Orthorhombic Zr2NiPd from first principles

This crystal was derived from Zr2CoPt (Pmc21; itself a constructed crystal) by replacing Co by Ni, then replacing Pt by Pd.

How was it computed?
r2SCAN: meta-GGA DFT (our DFT code), gave the structure
HSE06: hybrid DFT (our DFT code), relaxed for itself
PBEsol: plane-wave DFT (our DFT code), relaxed for itself
MACE-MPA-0: machine-learned potential, relaxed for itself

Computing times, on virtual CPUs of a shared AMD EPYC server
Method | k-points | One run
r2SCAN (our DFT code) | 10×8×6 | 2.8 min on 1 CPU
PBEsol (our DFT code) | 10×8×6 | 1.9 min on 1 CPU
mBEEF (VASP) | 10×8×6 | not given
r2SCAN (our DFT code, second run) | 10×8×6 | 1.8 min on 1 CPU
HSE06 (our DFT code) | 8×7×5 | 3.1 min on 8 CPUs
MACE-MPA-0 | n/a | under 1 s on 1 CPU
One run is the wall time to compute the 8-atom cell from scratch, at fixed geometry with those k-points, plus any analysis of its bands, orbitals and charges, which differs between methods.

The properties listed below are for a state with no moment on Ni. HSE06 tends to make a metal's bands too wide and its moments too large, so a GGA is often nearer to measurement. The density of states is a broadened average over interpolated bands, and can be 20% or more from the value at the Fermi level itself.

Where are the atoms?
{"space_group": "Pmc21 (No. 26)", "abc_angstrom": [4.284, 5.291, 6.296], "angles": [90, 90, 90], "sites": [["Ni", "2a", 0, 0.6027, 0.1282], ["Zr", "2a", 0, 0.1265, 0.9978], ["Zr", "2b", 0.5, 0.4043, 0.3555], ["Pd", "2b", 0.5, 0.0968, 0.7116]]}

What is known of its stability?
At 0 K, MACE-MPA-0 finds it unstable, with imaginary vibration in a supercell of 64 atoms (down to 51i cm⁻¹).

What does the calculation predict?
Method | Formation energy (eV/atom) | Volume per atom (Å³) | Bulk modulus (GPa) | Density of states at E_F (states/eV per atom)
r2SCAN | −0.545 | 17.84 | n/a | 0.82
HSE06 | −0.584 | 17.79 | n/a | 0.42
PBEsol | −0.551 | 17.38 | n/a | 0.90
MACE-MPA-0 | −0.523 | 18.05 | 121 | n/a

It has no band gap in r2SCAN, and the states at the Fermi level are mainly Zr d. It has none in HSE06 either.